Monoclinic RbGaCl3 from first principles

The starting structure is a guess, made by putting other elements into another crystal's structure, and relaxing or resizing it with learned potentials.

How was it computed?
r2SCAN: meta-GGA DFT (our DFT code), gave the structure
HSE06: hybrid DFT (VASP), at the r2SCAN geometry
PBEsol: plane-wave DFT (our DFT code), relaxed for itself

Computing times, on virtual CPUs of a shared AMD EPYC server
Method | k-points | One run
r2SCAN (our DFT code) | 4×4×3 | 65 s on 1 CPU
PBEsol (our DFT code) | 4×4×3 | 29 s on 1 CPU
r2SCAN+D3(BJ)-ATM (our DFT code) | 4×4×3 | 33 s on 1 CPU
HSE06 (VASP) | 2×2×2 | not given
DD-RSH-CAM (VASP) | 2×2×2 | not given
One run is the wall time to compute the 10-atom cell from scratch, at fixed geometry with those k-points, plus any analysis of its bands, orbitals and charges, which differs between methods. One run of DD-RSH-CAM (VASP) leaves out the run for its permittivity.

Where are the atoms?
Monoclinic, C2/m (No. 12), with a = 12.185 Å, b = 7.076 Å, c = 8.139 Å, β = 112.7°
Cl 8j (0.4292, 0.244, 0.182), 4i (0.2367, 0, 0.345)
Ga 4i (0.4224, 0, 0.354)
Rb 4i (0.6993, 0, 0.207)

What does the calculation predict?
Band gap (eV): r2SCAN gives 4.42, HSE06 gives 5.10, PBEsol gives 3.82
Formation energy (eV/atom): r2SCAN gives −1.725, PBEsol gives −1.530
Volume per atom (Å³): r2SCAN gives 32.37, PBEsol gives 31.95
Mean static permittivity: r2SCAN gives 5.3
Bulk modulus (GPa): PBEsol gives 8
Harmonic-mean electron mass (m_e): r2SCAN gives 0.932, PBEsol gives 0.913

In r2SCAN the gap is nearly direct; the valence edge is mainly Cl p and Ga p; the conduction edge is mainly Ga s and Cl p. The hybrid DD-RSH-CAM in the program VASP disagrees on the band gap, giving 7.29 eV. Local-orbital LDA in the program CP2K disagrees on the volume per atom, giving 28.47 Å³. TM in the program VASP has no result, as its relaxation didn't settle in 14 steps.

What is known of its stability?
At 0 K, r2SCAN finds no imaginary vibration at the zone centre, though PBEsol finds a vibration that is very soft or unstable.